Relaxed surfaces of MoW3 (Pm-3n)

Miller indices refer to the conventional cell with roughly a = 5.0 Å. A slab's termination, or an adsorbate's site, needn't be the most stable one. Unless it was free, the lattice is the bulk crystal's, which may come from another functional.

A (100) slab (6 Mo and 18 W atoms), relaxed in r2SCAN+rVV10 with the first 8 atoms held:
24
Lattice="5.0351 0 0 0 5.0351 0 0 0 28.5866" pbc="T T F"
W 0 2.518 12.405
Mo 0 0 13.664
W 2.518 1.259 13.664
W 2.518 3.776 13.664
W 0 2.518 14.923
W 1.259 0 16.181
W 3.776 0 16.181
Mo 2.518 2.518 16.181
W 0 2.518 7.508
Mo 0 0 8.511
W 2.518 1.265 8.681
W 2.518 3.77 8.681
W 0 2.518 9.877
W 1.255 0 11.112
W 3.78 0 11.112
Mo 2.518 2.518 11.166
W 0 2.518 17.482
Mo 0 0 18.656
W 2.518 1.272 18.671
W 2.518 3.764 18.671
W 0 2.518 20.151
W 1.263 0 20.999
W 3.773 0 20.999
Mo 2.518 2.518 21.151

A (100) slab (12 Mo and 36 W atoms), relaxed in r2SCAN+rVV10:
48
Lattice="7.1208 0 0 0 7.1208 0 0 0 29.8454" pbc="T T F"
W 1.78 1.78 7.573
Mo 0.023 0.023 8.608
Mo 3.537 3.537 8.608
W 4.436 0.907 8.783
W 6.245 2.654 8.783
W 0.907 4.436 8.783
W 2.654 6.245 8.783
W 5.341 5.341 9.571
W 1.78 1.78 9.953
W 6.232 0.874 11.155
W 4.449 2.686 11.155
Mo 7.118 3.563 11.181
W 2.686 4.449 11.155
W 0.874 6.232 11.155
Mo 3.563 7.118 11.181
W 5.341 5.341 12.283
W 1.78 1.78 12.504
W 4.455 0.887 13.668
W 6.226 2.674 13.668
Mo 3.566 3.566 13.672
W 0.887 4.455 13.668
W 2.674 6.226 13.668
Mo 7.116 7.116 13.672
W 5.341 5.341 14.833
W 1.78 1.78 15.012
Mo 3.555 0.005 16.174
W 6.234 0.895 16.177
W 4.447 2.666 16.177
Mo 0.005 3.555 16.174
W 2.666 4.447 16.177
W 0.895 6.234 16.177
W 5.341 5.341 17.342
W 1.78 1.78 17.562
Mo 0.003 0.003 18.664
W 4.434 0.888 18.691
W 6.247 2.672 18.691
Mo 3.558 3.558 18.664
W 0.888 4.434 18.691
W 2.672 6.247 18.691
W 5.341 5.341 19.892
W 1.78 1.78 20.275
W 6.214 0.875 21.062
W 4.467 2.685 21.062
W 2.685 4.467 21.062
W 0.875 6.214 21.062
Mo 7.098 3.584 21.238
Mo 3.584 7.098 21.238
W 5.341 5.341 22.272

A (210) slab (20 Mo and 60 W atoms), relaxed in r2SCAN+rVV10:
80
Lattice="5.0351 0 0 0 22.5178 0 0 0 25.9989" pbc="T T F"
Mo 0 0.162 7.557
W 0 4.66 8.2
W 0 15.976 8.168
Mo 2.518 3.312 8.406
W 2.518 0.515 8.511
W 2.518 5.978 8.541
Mo 2.518 14.637 8.46
W 2.518 17.389 8.547
W 2.518 11.721 8.584
W 1.251 9.038 8.653
W 3.784 9.038 8.653
W 1.247 20.381 8.693
W 3.788 20.381 8.693
W 0 13.676 9.047
W 0 2.291 9.081
Mo 0 6.809 9.519
Mo 0 18.079 9.56
W 0 11.298 9.955
W 0 0.045 10.256
W 2.518 1.704 10.742
W 2.518 7.26 10.72
W 2.518 12.965 10.684
W 2.518 18.565 10.748
W 1.261 4.492 10.775
W 3.775 4.492 10.775
Mo 2.518 10.133 10.755
W 1.265 15.787 10.753
W 3.77 15.787 10.753
Mo 2.518 21.41 10.842
W 0 9.03 11.302
W 0 20.272 11.395
Mo 0 13.507 11.811
Mo 0 2.277 11.896
W 0 6.756 12.414
W 0 18.015 12.446
W 1.259 11.245 12.948
W 3.776 11.245 12.948
W 2.518 2.815 13.038
Mo 2.518 5.629 12.999
W 2.518 8.443 12.961
W 2.518 14.091 12.965
Mo 2.518 16.888 12.999
W 2.518 19.685 13.034
W 1.259 0.014 13.05
W 3.776 0.014 13.05
W 0 4.503 13.585
W 0 15.762 13.553
Mo 0 8.982 14.103
Mo 0 20.27 14.188
W 0 13.505 14.604
W 0 2.229 14.697
Mo 2.518 1.126 15.244
W 1.261 6.767 15.224
W 3.775 6.767 15.224
Mo 2.518 12.366 15.157
W 1.265 17.99 15.246
W 3.77 17.99 15.246
W 2.518 3.999 15.279
W 2.518 9.555 15.257
W 2.518 15.212 15.251
W 2.518 20.812 15.315
W 0 11.214 15.743
W 0 22.478 16.044
Mo 0 15.698 16.439
Mo 0 4.45 16.48
W 0 8.968 16.918
W 0 20.101 16.952
W 1.251 2.221 17.346
W 3.784 2.221 17.346
W 1.247 13.396 17.306
W 3.788 13.396 17.306
W 2.518 22.056 17.415
W 2.518 5.281 17.458
W 2.518 10.744 17.488
W 2.518 16.387 17.452
Mo 2.518 19.14 17.539
Mo 2.518 7.947 17.593
W 0 6.599 17.799
W 0 17.801 17.831
Mo 0 11.097 18.442

A (110) slab (6 Mo and 18 W atoms), relaxed in r2SCAN+rVV10 with the first 8 atoms held:
24
Lattice="5.0351 0 0 0 7.1208 0 0 0 24.531" pbc="T T F"
Mo 2.518 0 10.93
Mo 0 3.56 10.93
W 2.518 4.45 11.82
W 0 6.231 11.82
W 1.259 1.78 12.711
W 3.776 1.78 12.711
W 0 4.45 13.601
W 2.518 6.231 13.601
Mo 0 0.325 7.565
Mo 2.518 3.235 7.565
W 2.518 0.614 8.262
W 0 2.947 8.262
W 1.259 5.341 9.196
W 3.776 5.341 9.196
W 0 0.911 9.995
W 2.518 2.649 9.995
Mo 0 0.032 14.456
Mo 2.518 3.529 14.456
W 2.518 0.822 15.601
W 0 2.739 15.601
W 1.259 5.341 16.108
W 3.776 5.341 16.108
W 0 0.598 16.895
W 2.518 2.963 16.895

A (211) slab (10 Mo and 30 W atoms), relaxed in r2SCAN+rVV10:
40
Lattice="7.1208 0 0 0 8.7211 0 0 0 23.9901" pbc="T T F"
W 1.129 2.369 7.627
W 5.992 6.729 7.627
Mo 3.56 1.394 7.919
W 5.466 3.533 7.95
Mo 3.561 5.754 7.919
W 1.654 7.893 7.95
W 6.386 0.813 8.427
W 0.734 5.173 8.427
W 2.631 3.705 9.398
W 4.489 8.065 9.398
W 1.818 0.679 9.927
W 5.302 5.039 9.927
Mo 0.006 2.896 9.984
Mo 7.115 7.256 9.984
W 4.412 2.192 10.428
W 2.708 6.553 10.428
W 6.212 0.731 11.482
W 0.909 5.091 11.482
Mo 3.56 0 11.995
W 1.789 2.18 11.995
Mo 3.56 4.361 11.995
W 5.332 6.541 11.995
W 6.212 3.63 12.508
W 0.909 7.99 12.508
W 4.412 2.168 13.562
W 2.708 6.529 13.562
Mo 0.006 1.465 14.006
Mo 7.115 5.825 14.006
W 1.818 3.682 14.063
W 5.302 8.042 14.063
W 2.631 0.656 14.592
W 4.489 5.017 14.592
W 6.386 3.548 15.563
W 0.734 7.908 15.563
W 5.466 0.828 16.04
W 1.654 5.188 16.04
Mo 3.56 2.967 16.071
Mo 3.561 7.327 16.071
W 1.129 1.992 16.363
W 5.992 6.352 16.363

A (310) slab (28 Mo and 84 W atoms), relaxed in r2SCAN+rVV10:
112
Lattice="5.0351 0 0 0 31.845 0 0 0 25.8857" pbc="T T F"
W 1.252 29.55 7.67
W 3.783 29.55 7.67
W 2.518 0.311 7.921
W 2.518 16.516 7.881
W 0 4.526 8.016
W 0 20.435 8.038
Mo 2.518 19.143 8.121
Mo 2.518 3.151 8.153
Mo 0 11.224 8.301
Mo 0 27.137 8.276
W 0 2.133 8.602
W 2.518 5.855 8.565
W 0 18.005 8.622
W 2.518 21.773 8.591
W 1.255 8.788 9.104
W 3.78 8.788 9.104
W 1.257 24.728 9.147
W 3.778 24.728 9.147
W 2.518 27.41 9.23
W 2.518 11.451 9.296
W 0 31.547 9.282
W 0 15.609 9.375
Mo 2.518 14.321 9.555
Mo 0 6.406 9.677
Mo 0 22.349 9.706
Mo 2.518 30.264 9.884
W 0 13.159 10.075
W 2.518 1.219 10.187
W 2.518 17.144 10.163
W 0 29.11 10.245
W 1.265 3.985 10.57
W 3.77 3.985 10.57
W 1.264 19.917 10.574
W 3.771 19.917 10.574
W 2.518 6.727 10.906
W 0 10.77 10.933
W 2.518 22.673 10.918
W 0 26.716 11.004
Mo 0 17.54 11.349
Mo 0 1.597 11.356
Mo 2.518 9.544 11.359
Mo 2.518 25.495 11.424
W 2.518 12.361 11.668
W 0 8.342 11.76
W 0 24.291 11.8
W 2.518 28.242 11.756
W 1.263 15.11 12.061
W 3.772 15.11 12.061
W 1.259 31.036 12.194
W 3.776 31.036 12.194
W 0 5.965 12.534
W 0 21.892 12.541
W 2.518 2.013 12.581
W 2.518 17.936 12.583
Mo 2.518 4.777 12.943
Mo 0 12.755 12.875
Mo 2.518 20.699 12.943
Mo 0 28.643 13.011
W 2.518 7.54 13.305
W 0 19.506 13.345
W 2.518 23.462 13.302
W 0 3.588 13.351
W 1.259 10.362 13.691
W 3.776 10.362 13.691
W 1.263 26.289 13.825
W 3.772 26.289 13.825
W 0 1.211 14.126
W 2.518 13.156 14.129
W 0 17.108 14.086
W 2.518 29.037 14.218
Mo 2.518 0.009 14.526
Mo 0 7.956 14.53
Mo 2.518 15.903 14.461
Mo 0 23.859 14.536
W 0 14.682 14.882
W 2.518 2.826 14.979
W 2.518 18.726 14.968
W 0 30.629 14.953
W 1.265 5.568 15.316
W 3.77 5.568 15.316
W 1.264 21.481 15.312
W 3.771 21.481 15.312
W 0 12.288 15.64
W 2.518 8.334 15.699
W 2.518 24.254 15.723
W 0 28.24 15.81
Mo 2.518 11.135 16.002
Mo 0 3.148 16.209
Mo 0 19.05 16.179
Mo 2.518 27.078 16.331
W 0 25.79 16.511
W 0 9.851 16.604
W 2.518 29.948 16.59
W 2.518 13.988 16.656
W 1.257 16.67 16.739
W 3.778 16.67 16.739
W 1.255 0.766 16.781
W 3.78 0.766 16.781
W 2.518 3.699 17.321
W 0 7.421 17.284
W 2.518 19.625 17.295
W 0 23.393 17.264
Mo 0 14.261 17.61
Mo 0 30.175 17.584
Mo 2.518 6.402 17.733
W 0 20.963 17.848
Mo 2.518 22.256 17.764
W 0 5.028 17.87
W 2.518 9.242 17.965
W 2.518 24.883 18.005
W 1.252 11.848 18.216
W 3.783 11.848 18.216

A (111) slab (16 Mo and 48 W atoms), relaxed in r2SCAN+rVV10:
64
Lattice="7.1208 0 0 0 12.3335 0 0 0 26.3681" pbc="T T F"
Mo 0.014 12.324 7.626
W 4.217 0.479 8.272
W 1.816 2.264 8.289
W 4.59 3.335 8.333
W 0.588 6.656 8.325
W 5.502 8.499 8.324
W 1.095 9.604 8.278
Mo 7.116 4.121 8.789
Mo 3.576 10.278 8.784
W 1.783 0.058 9.518
W 6.208 1.475 9.504
W 2.71 4.636 9.499
W 5.27 6.209 9.504
W 2.637 7.661 9.511
W 6.319 10.789 9.519
Mo 3.556 2.083 10.367
Mo 0.006 8.2 10.358
W 0.854 2.586 11.013
W 5.351 4.146 11.007
W 0.897 5.608 11.009
W 4.413 8.734 11.002
W 1.817 10.3 11.006
W 4.473 11.803 11.001
Mo 3.55 6.169 11.705
Mo 0.012 12.332 11.732
W 2.666 0.523 12.452
W 5.349 2.053 12.455
W 2.665 3.611 12.459
W 6.226 6.671 12.46
W 1.776 8.217 12.46
W 6.239 9.761 12.451
Mo 7.109 4.105 13.198
Mo 3.572 10.284 13.171
W 5.332 0.003 13.913
W 0.895 1.533 13.916
W 4.442 4.628 13.917
W 1.785 6.172 13.908
W 4.455 7.718 13.908
W 0.895 10.778 13.909
Mo 3.548 2.057 14.636
Mo 0.01 8.22 14.663
W 6.209 2.586 15.367
W 1.743 4.089 15.362
W 6.269 5.655 15.366
W 2.663 8.782 15.359
W 5.331 10.243 15.361
W 2.707 11.803 15.356
Mo 3.554 6.189 16.01
Mo 0.004 12.306 16.001
W 4.363 3.601 16.849
W 4.473 0.58 16.864
W 1.777 1.997 16.85
W 0.924 6.728 16.857
W 5.411 8.18 16.864
W 0.851 9.753 16.869
Mo 7.106 4.111 17.584
Mo 3.565 10.268 17.579
W 5.179 5.89 18.044
W 2.972 7.733 18.043
W 6.091 11.054 18.036
W 6.464 1.576 18.096
W 2.466 4.785 18.09
W 1.745 12.125 18.08
Mo 3.546 2.065 18.742

A (321) slab (16 Mo and 48 W atoms), relaxed in r2SCAN+rVV10:
64
Lattice="8.7211 0 0 2.907 10.8771 0 0 0 24.8327" pbc="T T F"
W 3.199 1.682 7.648
Mo 1.209 3.255 7.702
W 8.179 9.641 7.752
W 0.943 0.267 7.924
Mo 5.92 3.083 7.892
W 2.377 5.599 7.919
W 7.887 5.005 8.09
W 6.721 7.607 8.18
W 3.553 8.225 8.688
W 5.148 5.734 8.792
W 9.504 7.278 8.993
Mo 10.27 10.047 9.004
Mo 5.833 10.057 9.015
W 8.089 1.903 9.063
W 5.067 1.008 9.306
W 3.655 3.751 9.387
W 2.168 1.806 10.118
W 9.388 4.452 10.081
W 6.551 3.474 10.377
Mo 2.875 6.208 10.44
Mo 7.257 6.253 10.428
W 8.06 8.925 10.42
W 5.047 7.982 10.71
W 3.658 10.653 10.737
W 6.559 0.585 11.378
W 10.895 8.742 11.425
Mo 4.367 2.321 11.729
W 6.549 10.502 11.721
Mo 8.717 2.294 11.756
W 5.087 5.037 11.756
W 2.188 4.063 12.097
W 9.443 6.794 12.091
W 7.999 4.86 12.742
W 6.533 7.591 12.736
W 2.172 1.153 13.111
W 3.634 6.617 13.077
Mo 4.354 9.333 13.104
Mo 8.725 9.36 13.077
W 6.547 2.912 13.408
W 7.976 0.191 13.455
W 5.063 1.001 14.096
W 3.674 3.672 14.122
W 9.383 2.729 14.412
Mo 1.464 5.401 14.405
Mo 5.846 5.446 14.393
W 10.891 8.18 14.456
W 6.553 9.848 14.715
W 8.054 7.202 14.752
W 5.066 7.903 15.446
W 3.654 10.647 15.527
Mo 2.888 1.598 15.817
Mo 7.172 1.607 15.829
W 7.938 4.376 15.839
W 9.353 9.751 15.77
W 3.573 5.921 16.04
W 5.168 3.429 16.144
W 2 4.047 16.652
W 9.555 6.649 16.743
W 4.871 0.509 16.909
W 6.344 6.056 16.913
Mo 2.801 8.571 16.941
W 0.542 2.013 17.081
Mo 7.512 8.399 17.131
W 5.522 9.972 17.184

A (221) slab (28 Mo and 84 W atoms), relaxed in r2SCAN+rVV10:
112
Lattice="11.2589 0 0 -4.5036 13.5107 0 0 0 26.4886" pbc="T T F"
W 1.168 11.021 7.533
Mo 3.367 12.256 7.549
W 9.885 1.037 7.765
W -1.269 12.539 7.995
W 0.811 6.016 8.204
Mo 8.949 3.331 8.272
W 4 9.579 8.297
W -1.327 9.733 8.319
Mo 6.666 9.867 8.339
W 0.645 2.718 8.426
W 6.321 2.697 8.393
W 0.98 13.454 8.726
W 3.193 6.803 8.768
Mo 1.166 0.277 8.963
W 3.468 2.129 9.024
Mo -1.277 7.169 9.038
W 1.194 8.923 8.999
W 5.575 12.258 9.032
W 7.682 5.602 9.137
W 7.8 0.736 9.488
W 5.514 7.465 9.533
Mo 2.321 4.458 9.808
W 5.129 4.504 9.792
W -2.827 11.177 9.848
W -0.512 4.457 9.887
W 2.897 11.221 9.894
Mo 0.033 11.253 9.991
W 7.829 8.266 10.252
W 10.083 1.51 10.366
W 3.346 0.243 10.718
W 7.913 3.591 10.732
W 1.07 6.976 10.749
W 5.644 10.337 10.716
Mo 5.632 1.901 10.758
Mo 3.376 8.592 10.772
W 1.135 2.207 11.136
W -1.147 8.991 11.167
W 3.939 5.95 11.548
W -3.945 12.751 11.54
W -1.701 6.02 11.552
Mo 6.74 6.004 11.588
W 1.702 12.748 11.572
Mo 4.507 12.772 11.586
W 3.374 3.015 11.973
W 1.129 9.745 12.008
W 7.877 1.701 12.417
Mo -1.105 3.39 12.415
W 1.134 5.048 12.39
W 5.633 8.453 12.409
Mo -3.375 10.134 12.398
W -1.151 11.838 12.399
W 5.615 3.761 12.824
W 3.38 10.498 12.833
Mo 2.252 0.751 13.244
W 5.053 0.75 13.233
Mo 0 7.506 13.244
W 2.826 7.482 13.243
W 8.433 7.53 13.245
W 10.709 0.751 13.256
W 7.879 4.514 13.655
W 5.644 11.25 13.665
W 1.151 3.173 14.09
Mo 3.375 4.878 14.091
W 5.626 6.559 14.079
W -1.134 9.964 14.099
Mo 1.105 11.622 14.074
W 3.381 13.311 14.072
W -1.129 5.267 14.481
W -3.374 11.997 14.516
Mo 6.752 2.24 14.903
W 3.945 2.261 14.949
W 9.557 2.264 14.917
W 1.701 8.992 14.937
Mo 4.519 9.008 14.901
W 7.32 9.062 14.941
W 1.147 6.021 15.322
W -1.135 12.805 15.353
Mo 7.883 6.42 15.717
W -1.07 8.036 15.74
Mo 5.627 13.111 15.731
W 1.157 1.258 15.77
W 5.615 4.675 15.772
W 3.346 11.421 15.757
W 1.176 13.502 16.123
W 3.429 6.746 16.237
Mo -0.033 3.759 16.497
W 2.827 3.835 16.64
W 8.362 3.791 16.595
W 0.512 10.555 16.601
W 6.13 10.508 16.697
Mo -2.321 10.554 16.681
W 7.962 0.765 17.001
W 5.745 7.547 16.956
W 3.577 9.41 17.351
Mo 3.338 1.225 17.526
W 5.684 2.754 17.457
W -1.194 6.089 17.49
Mo 1.277 7.843 17.451
W -3.468 12.883 17.464
W 8.066 8.209 17.721
W 10.279 1.558 17.762
Mo 4.593 5.145 18.15
W -0.645 12.294 18.062
W 4.938 12.314 18.096
W 1.327 5.279 18.17
W 7.259 5.433 18.192
Mo 2.31 11.681 18.217
W -0.811 8.996 18.285
W 1.269 2.473 18.494
W 5.878 0.464 18.723
Mo 7.892 2.756 18.94
W -1.168 3.991 18.956
